Relaxed point defects in ZrSnO4 (Cmmm)

Each is one defect in a periodic cell, named by the atoms that it adds and removes. Nearby atoms may have rearranged, and its site needn't be the most stable one. Unless it was free, the lattice is the bulk crystal's, which may come from another functional.

One interstitial Cu atom (CuO48Sn12Zr12, charge +3, atomic moments summing to 1.9 μB), loosely relaxed in r2SCAN:
73
Lattice="6.7989 -6.8659 0 6.7989 6.8659 0 6.7989 0 9.654" pbc="T T T"
O 6.875 -4.765 0.014
Zr 3.394 -3.387 0.015
Zr 10.17 -3.364 0.02
O 3.415 -1.298 0.021
Zr 0.041 -0.013 0.017
Zr 6.864 -0.035 0.021
O 10.158 1.365 0.015
O 6.82 4.765 0.023
Sn 6.802 -3.457 1.626
O 4.731 -3.438 1.646
O 8.865 -3.391 1.603
O 1.37 -0.009 1.613
O 5.504 0.038 1.57
O 8.169 -0.009 1.603
O 12.302 0.034 1.646
Sn 3.434 0.057 1.589
Sn 10.233 0.056 1.628
O 4.732 3.432 1.57
Sn 6.802 3.41 1.59
O 8.866 3.475 1.613
O 10.159 -5.501 3.202
Zr 10.194 -3.387 3.199
O 6.819 -2.102 3.194
O 13.617 -2.134 3.224
O 10.213 -1.298 3.196
Zr 6.84 -0.013 3.2
Zr 13.663 -0.036 3.197
O 6.876 2.101 3.202
Zr 10.17 3.502 3.196
O 10.217 5.6 3.224
O 10.131 1.381 3.255
O 13.702 2.086 3.255
O 12.24 0.038 4.739
O 11.593 3.429 4.738
O 11.535 -3.452 4.804
Sn 6.865 -3.385 4.795
O 8.894 -3.389 4.845
O 8.14 -0.01 4.844
Sn 10.17 -0.013 4.795
Sn 3.476 0.097 4.791
O 5.499 0.053 4.804
Sn 6.759 3.371 4.791
O 14.959 -0.214 5.038
O 8.873 3.683 5.039
O 10.21 -5.526 6.436
Zr 10.234 -3.399 6.436
O 6.751 -2.105 6.435
O 13.474 -2.091 6.435
Cu 15.318 -1.698 6.436
O 10.283 -1.294 6.435
Zr 6.8 0 6.435
Zr 13.278 0.184 6.436
O 10.31 1.296 6.435
O 6.824 2.127 6.435
O 13.524 2.171 6.436
Zr 10.555 3.284 6.436
O 10.362 5.559 6.435
O 15.672 -3.184 7.833
O 14.961 -0.215 7.832
O 8.14 -0.011 8.025
O 15.691 3.476 8.025
O 11.535 -3.453 8.066
Sn 13.558 -3.495 8.079
Sn 10.169 -0.014 8.075
O 12.24 0.037 8.132
Sn 17.074 0.095 8.079
O 19.097 0.052 8.067
O 11.593 3.43 8.132
Sn 13.662 3.482 8.077
O 13.616 -2.134 9.646
O 17.014 -1.266 9.647
O 10.131 1.38 9.615
O 13.702 2.086 9.616

One interstitial Cu atom (CuO48Sn12Zr12, charge -1), loosely relaxed in r2SCAN:
73
Lattice="6.7989 -6.8659 0 6.7989 6.8659 0 6.7989 0 9.654" pbc="T T T"
O 6.811 -4.772 0.016
Zr 3.399 -3.362 0.04
O 3.396 1.264 0.019
O 6.786 2.093 0.016
Zr 3.395 3.311 0.071
O 10.204 -1.501 0.257
O 10.195 1.494 0.404
O 8.848 -3.531 1.647
Sn 6.802 -3.443 1.612
O 4.758 -3.346 1.621
O 1.35 -0.03 1.615
Sn 3.397 -0.041 1.618
O 5.445 -0.029 1.616
O 8.114 -0.04 1.613
O 12.279 -0.036 1.615
O 4.746 3.33 1.646
Sn 6.792 3.422 1.611
O 8.837 3.521 1.621
Sn 10.197 -0.065 1.665
O 10.195 -5.578 3.188
Zr 10.196 -3.488 3.237
O 6.799 -2.125 3.215
O 13.593 -2.125 3.213
O 10.196 -1.377 3.243
Zr 6.798 -0.015 3.216
Zr 13.597 -0.016 3.216
O 10.195 1.288 3.25
O 6.8 2.092 3.214
O 13.597 2.092 3.214
Zr 10.197 3.377 3.189
O 10.197 5.49 3.19
O 11.556 -3.35 4.806
O 8.838 -3.349 4.807
O 5.48 -0.036 4.819
O 8.146 -0.029 4.818
Sn 10.196 -0.041 4.817
O 12.246 -0.029 4.817
O 14.914 -0.041 4.82
O 8.849 3.339 4.781
O 11.544 3.334 4.782
Sn 6.802 3.422 4.816
Sn 13.591 3.422 4.817
Sn 10.198 6.801 4.77
O 10.196 -5.374 6.038
O 10.204 5.363 6.173
Zr 10.2 -3.363 6.389
O 6.786 -2.14 6.449
O 13.606 -2.14 6.448
O 10.196 -1.324 6.435
Zr 6.797 -0.026 6.44
Zr 13.592 -0.028 6.438
O 10.195 1.262 6.418
O 6.815 2.095 6.413
O 13.582 2.093 6.413
Zr 10.193 3.311 6.358
O 12.377 -6.769 8.045
O 11.524 -3.518 8.042
Sn 13.607 -3.478 8.042
O 15.674 -3.485 8.042
Cu 17.049 -1.554 8.042
O 8.177 -0.036 8.044
Sn 10.195 -0.01 8.045
O 12.214 -0.036 8.043
O 14.811 0.094 8.044
Sn 16.977 0.787 8.048
O 15.669 3.344 8.041
O 11.518 3.376 8.042
Sn 13.586 3.386 8.041
O 13.61 -2.139 9.635
Zr 13.591 -0.027 9.65
O 13.58 4.726 9.634
Zr 13.596 6.84 9.649
O 10.196 -1.323 9.651

One interstitial Cu atom (CuO96Sn24Zr24, charge +1), loosely relaxed in r2SCAN:
145
Lattice="-13.5979 0 0 -6.7989 -6.8659 9.654 -6.7989 6.8659 9.654" pbc="T T T"
Zr -13.561 0.003 0.017
Zr -6.802 -0.007 0.017
O -12.252 0.002 1.626
Sn -10.191 0.002 1.609
O -8.127 -0.006 1.61
O -5.458 -0.012 1.606
Sn -3.392 -0.003 1.624
O -1.327 -0.003 1.607
O -13.603 -2.103 3.21
O -6.798 -2.11 3.227
O -10.193 -1.331 3.21
O -3.4 -1.323 3.226
Zr -13.601 0.003 3.224
Zr -6.787 -0.005 3.228
O -10.2 1.321 3.223
O -3.396 1.325 3.225
O -13.593 2.109 3.213
O -6.786 2.1 3.221
O -15.662 -3.424 4.825
Sn -13.6 -3.407 4.815
O -11.538 -3.429 4.832
O -8.864 -3.43 4.832
Sn -6.8 -3.434 4.834
O -4.736 -3.433 4.835
Sn -16.996 0.001 4.834
O -14.931 -0.003 4.832
O -12.257 -0.004 4.833
Sn -10.196 -0.025 4.815
O -8.134 -0.009 4.824
O -5.462 0 4.835
O -15.663 3.427 4.828
Sn -13.6 3.415 4.819
Sn -6.781 3.431 4.824
O -4.731 3.433 4.828
O -11.526 3.431 4.863
Zr -16.996 -3.429 6.44
Zr -10.198 -3.415 6.439
O -13.594 -2.11 6.444
O -6.803 -2.111 6.442
O -16.993 -1.323 6.442
O -10.201 -1.323 6.444
Zr -13.597 -0.017 6.439
Zr -6.8 -0.004 6.439
O -17 1.323 6.44
O -10.175 1.293 6.431
O -13.617 2.096 6.433
O -6.819 2.112 6.438
Zr -10.088 3.34 6.409
Zr -17.008 3.431 6.431
O -18.328 -3.436 8.048
O -15.657 -3.433 8.049
Sn -6.796 -3.434 8.05
O -19.065 0.003 8.048
Sn -16.999 0 8.049
O -8.139 0 8.049
O -11.561 3.347 8.042
O -18.341 3.438 8.04
Sn -13.597 -3.427 8.058
O -11.537 -3.436 8.052
O -8.866 -3.438 8.052
O -14.93 0.004 8.052
O -12.258 0.003 8.052
Sn -10.198 -0.006 8.058
Sn -13.689 3.316 8.083
O -15.703 3.403 8.06
O -8.859 3.432 8.062
Sn -6.794 3.436 8.05
O -13.597 4.728 9.634
O -10.199 5.571 9.633
O -16.995 -5.544 9.657
O -10.175 -5.508 9.701
O -20.388 -4.754 9.661
O -13.601 -4.766 9.658
Zr -16.992 -3.434 9.656
Zr -10.2 -3.403 9.666
O -13.597 -2.122 9.666
O -6.803 -2.106 9.653
O -16.993 -1.327 9.653
O -10.198 -1.311 9.666
Zr -13.596 -0.031 9.666
Zr -6.802 0.001 9.656
O -17.005 1.321 9.66
O -10.194 1.333 9.658
O -13.621 2.075 9.701
O -6.801 2.11 9.657
Zr -17.035 3.43 9.671
Zr -10.194 3.44 9.672
O -20.391 4.759 9.658
O -17.002 5.54 9.657
Sn -20.398 -3.425 11.261
O -18.337 -3.431 11.259
O -15.665 -3.438 11.276
Sn -13.601 -3.444 11.275
O -11.537 -3.429 11.267
O -8.86 -3.415 11.27
O -19.056 -0.002 11.259
Sn -16.995 -0.009 11.26
O -14.936 -0.018 11.269
O -12.259 -0.004 11.268
Sn -10.194 0.011 11.275
O -8.13 0.004 11.275
Sn -20.403 3.431 11.263
O -18.343 3.431 11.28
O -15.67 3.435 11.261
Sn -13.605 3.436 11.279
O -11.539 3.444 11.26
O -8.87 3.439 11.265
Zr -17.025 -3.432 12.861
Zr -10.194 -3.431 12.87
O -20.382 -2.109 12.879
O -13.595 -2.112 12.876
O -17.011 -1.324 12.879
O -10.201 -1.321 12.876
Zr -20.369 -0.001 12.861
Zr -13.602 -0.002 12.87
O -17.002 1.323 12.867
O -10.211 1.333 12.875
O -20.395 2.112 12.877
O -13.602 2.108 12.879
Zr -16.993 3.43 12.879
Zr -10.21 3.438 12.883
O -15.644 -3.454 14.448
O -21.75 0.021 14.448
O -19.069 0.001 14.517
Sn -16.996 0.017 14.473
O -14.932 0.005 14.482
O -12.266 -0.001 14.482
Sn -10.216 0.002 14.478
O -20.478 -2.121 16.093
O -13.609 -2.111 16.089
O -23.785 -1.322 16.089
O -16.916 -1.312 16.093
Zr -13.587 0.001 16.085
Zr -20.507 0.093 16.062
O -23.777 1.321 16.092
O -16.978 1.337 16.086
O -20.419 2.14 16.085
O -13.595 2.109 16.094
Cu -18.697 -1.717 16.889
O -25.852 -0.005 17.695
Sn -23.801 -0.003 17.704
O -21.736 0.001 17.715
O -14.892 0.03 17.714
O -19.033 0.086 17.695
Sn -16.906 0.117 17.736

One interstitial Cu atom (CuO96Sn24Zr24, charge +2, atomic moments summing to 1 μB), loosely relaxed in r2SCAN:
145
Lattice="-13.5979 0 0 -6.7989 -6.8659 9.654 -6.7989 6.8659 9.654" pbc="T T T"
Zr -13.574 -0.003 0.009
O -12.254 0.002 1.612
Sn -10.189 0.023 1.601
O -8.118 0.004 1.58
O -5.455 -0.017 1.618
Sn -3.391 -0.002 1.625
O -1.333 0.007 1.601
O -13.606 -2.111 3.192
O -6.805 -2.111 3.226
O -10.189 -1.32 3.191
O -3.394 -1.322 3.226
Zr -13.592 -0.015 3.211
Zr -6.802 -0.004 3.225
O -10.224 1.34 3.236
O -3.405 1.326 3.221
O -13.551 2.098 3.199
O -6.781 2.1 3.221
O -15.65 -3.426 4.823
Sn -13.593 -3.391 4.803
O -11.537 -3.424 4.832
O -4.729 -3.438 4.835
O -14.929 0.012 4.819
O -12.259 -0.009 4.832
Sn -10.202 -0.041 4.803
O -8.145 -0.006 4.821
O -5.47 0.006 4.834
Sn -3.402 0.006 4.831
O -15.664 3.418 4.811
Sn -13.634 3.369 4.792
O -4.728 3.438 4.848
Zr -16.991 -3.421 6.436
Zr -10.186 -3.421 6.436
O -13.598 -2.102 6.436
O -6.809 -2.113 6.436
O -16.987 -1.319 6.436
O -10.199 -1.331 6.436
Zr -13.611 -0.012 6.436
Zr -6.806 -0.012 6.436
O -16.989 1.327 6.436
O -10.182 1.268 6.435
O -13.604 2.112 6.435
O -6.878 2.116 6.436
Zr -9.938 3.248 6.439
Zr -16.978 3.429 6.437
O -11.527 3.531 7.921
O -18.327 -3.438 8.038
O -11.538 -3.424 8.04
Sn -6.797 -3.439 8.042
O -19.068 0.006 8.037
Sn -17 0.007 8.042
O -12.259 -0.009 8.04
O -8.146 -0.007 8.05
O -18.325 3.439 8.025
O -15.651 -3.426 8.051
Sn -13.594 -3.392 8.069
O -8.868 -3.445 8.053
O -14.929 0.011 8.052
Sn -10.203 -0.042 8.069
O -15.663 3.418 8.061
Sn -13.631 3.366 8.081
O -8.838 3.418 8.115
Sn -6.767 3.435 8.054
O -13.572 -4.772 9.636
Zr -16.995 -3.428 9.646
O -6.805 -2.11 9.646
O -16.992 -1.322 9.646
Zr -6.803 -0.004 9.646
O -10.222 1.337 9.638
O -13.575 4.74 9.644
O -10.22 5.558 9.644
O -17.016 -5.532 9.651
O -10.245 -5.531 9.673
O -20.391 -4.758 9.651
Zr -10.205 -3.418 9.661
O -13.608 -2.113 9.681
O -10.191 -1.322 9.68
Zr -13.592 -0.016 9.66
O -17.003 1.327 9.651
O -20.378 2.101 9.651
O -13.555 2.096 9.676
Zr -17.02 3.438 9.663
Zr -10.25 3.451 9.672
O -20.381 4.754 9.656
O -17.011 5.547 9.655
Zr -13.548 6.844 9.671
Sn -20.405 -3.431 11.247
Sn -16.989 0 11.246
O -8.879 3.429 11.238
Sn -13.608 -3.455 11.271
O -18.342 -3.416 11.254
O -15.679 -3.436 11.292
O -11.542 -3.434 11.259
O -8.866 -3.44 11.271
O -19.053 -0.015 11.252
O -14.931 0.005 11.27
O -12.255 0.001 11.26
Sn -10.19 0.021 11.271
O -8.119 0.004 11.288
Sn -20.406 3.412 11.255
O -18.341 3.432 11.266
O -15.664 3.428 11.255
Sn -13.606 3.434 11.28
O -11.543 3.449 11.274
Zr -17.048 -3.411 12.855
Zr -10.223 -3.43 12.863
O -20.374 -2.125 12.882
O -13.584 -2.114 12.871
O -17.02 -1.306 12.882
O -10.213 -1.32 12.87
Zr -20.346 -0.019 12.854
Zr -13.576 -0.004 12.863
O -17.04 1.337 12.851
O -10.217 1.332 12.876
O -20.373 2.096 12.888
O -13.593 2.107 12.875
Zr -17.003 3.449 12.865
Zr -10.194 3.437 12.881
O -15.639 -3.45 14.413
O -21.757 0.015 14.412
Sn -16.964 0.067 14.446
Sn -13.567 -3.431 14.473
O -14.932 0.015 14.466
O -12.27 -0.006 14.501
Sn -10.231 -0.002 14.473
O -15.666 3.422 14.474
Sn -13.596 3.427 14.485
O -18.329 -3.313 14.617
O -19.068 -0.098 14.605
O -20.51 -2.106 16.09
O -13.643 -2.113 16.091
Cu -18.697 -1.717 16.091
O -23.751 -1.319 16.09
O -16.884 -1.328 16.09
Zr -13.617 0.005 16.09
Zr -20.657 0.185 16.087
O -23.719 1.318 16.09
O -16.992 1.32 16.091
O -13.606 2.107 16.09
O -20.413 2.165 16.09
O -19.065 -0.12 17.563
O -25.867 -0.004 17.679
Sn -23.827 -0.001 17.707
O -14.931 0.015 17.715
Sn -16.961 0.064 17.734
O -21.755 0.018 17.766
